Relaxed structures from a DFT study of one Sn atom on free-standing graphene with a divacancy whose 4 rim atoms are replaced by N

They can include metastable forms and reference structures, such as a clean host or a free molecule. Learned potentials proposed many of the starting structures, and made any amorphous part.

A slab (C66N4Sn), relaxed in r2SCAN+rVV10:
71
Lattice="14.7285 0 0 -7.3642 12.7552 0 0 0 14" pbc="T T F"
C 4.31 4.613 6.233
C 1.837 6.04 6.232
C 4.297 6.022 6.199
C 3.064 6.734 6.199
C 5.524 6.715 6.22
C 3.051 8.143 6.222
C 5.505 8.125 6.238
C 4.281 8.832 6.239
C 5.54 2.485 6.346
C 3.08 3.925 6.262
C 5.538 3.9 6.285
C 1.856 4.631 6.261
C 6.766 4.596 6.302
C -0.621 6.041 6.343
C 6.755 6.008 6.274
C 0.606 6.747 6.283
C 7.983 6.714 6.329
C 0.595 8.159 6.303
C 6.727 8.825 6.326
C 1.823 8.856 6.276
C 4.277 10.239 6.328
C 1.821 10.272 6.334
C 9.224 0.341 6.442
C 6.745 0.356 6.421
C 4.307 1.793 6.384
C 6.768 1.77 6.391
C 3.085 2.517 6.354
C 8.01 2.47 6.407
C 0.635 3.932 6.353
C 8 3.885 6.373
C -0.603 4.627 6.38
C 9.23 4.583 6.402
C 11.681 4.596 6.443
C -3.067 6.021 6.414
C 9.215 6.008 6.38
C -1.853 6.747 6.386
C 10.428 6.735 6.41
C 7.965 8.129 6.36
C -4.319 8.16 6.436
C -1.869 8.173 6.405
C -0.638 8.871 6.374
C 9.172 8.862 6.44
C -0.649 10.286 6.406
C 0.594 10.986 6.385
C 3.055 10.964 6.364
C -1.863 12.415 6.449
C 0.616 12.4 6.417
C 3.086 12.375 6.444
C 4.276 0.381 6.459
C 1.879 1.817 6.488
C 9.246 1.759 6.462
C 10.497 2.443 6.509
C 0.632 2.537 6.487
C -1.81 3.894 6.455
C 10.464 3.867 6.461
C -3.103 8.888 6.46
C 6.73 10.219 6.457
C -3.136 10.313 6.51
C 5.483 10.939 6.458
C -1.885 10.997 6.465
C 11.718 0.28 6.554
N 1.866 0.465 6.641
C 11.748 1.72 6.583
N -0.532 1.85 6.64
C 12.981 2.466 6.566
C -5.619 10.289 6.553
N 7.893 10.906 6.618
C -4.387 11.035 6.584
N 5.496 12.29 6.618
C -4.357 12.476 6.568
Sn 7.358 12.747 7.801

A slab (C66N4), relaxed in r2SCAN+rVV10:
70
Lattice="14.7285 0 0 -7.3642 12.7552 0 0 0 14" pbc="T T F"
N 1.867 0.426 6.849
C 4.284 0.378 6.938
C 1.865 1.747 6.875
N -0.568 1.832 6.858
C 4.302 1.788 6.937
C 0.577 2.491 6.885
C 3.077 2.496 6.932
C 12.981 2.475 6.949
C -4.35 12.48 6.925
C 9.218 0.342 6.987
C 6.75 0.355 6.961
C 11.74 1.725 7.004
C 6.769 1.771 6.967
C 9.242 1.753 6.997
C 10.502 2.44 7.004
C 5.541 2.487 6.959
C 8.008 2.467 6.989
C -1.817 3.901 6.985
C 0.62 3.914 6.954
C 3.076 3.909 6.96
C 5.536 3.895 6.979
C 7.998 3.885 7.005
C 10.467 3.874 7.011
C -0.605 4.621 6.979
C 1.845 4.62 6.969
C 4.302 4.607 6.979
C 6.768 4.595 7.003
C 9.231 4.586 7.02
C 11.676 4.6 7.015
C -3.07 6.025 7.028
C -0.619 6.043 6.999
C 1.837 6.03 6.986
C 4.295 6.023 6.996
C 6.758 6.012 7.024
C 9.214 6.006 7.037
C -1.853 6.749 7.018
C 0.603 6.743 6.994
C 3.067 6.732 6.994
C 5.524 6.725 7.017
C 7.981 6.712 7.044
C 10.431 6.731 7.039
C 3.06 8.148 7.002
C 5.516 8.136 7.034
C -4.315 8.155 7.041
C -1.87 8.17 7.014
C 0.593 8.161 6.995
C 4.286 8.846 7.022
C -3.105 8.882 7.023
C -0.637 8.87 6.996
C 1.826 8.86 6.995
C -3.141 10.316 6.997
C -0.647 10.289 6.978
C 1.82 10.269 6.993
C 4.284 10.26 7.041
C -4.379 11.031 6.998
C -1.881 11.002 6.97
C 0.593 10.984 6.976
C 3.059 10.967 7.017
C -1.856 12.413 6.956
C 0.611 12.4 6.971
C 3.077 12.378 7.015
C 11.711 0.275 7.056
C 7.966 8.134 7.062
C 6.741 8.841 7.065
C 9.179 8.855 7.059
C -5.62 10.281 7.072
C 6.783 10.265 7.123
C 5.495 11.009 7.115
N 5.493 12.33 7.148
N 7.928 10.925 7.151
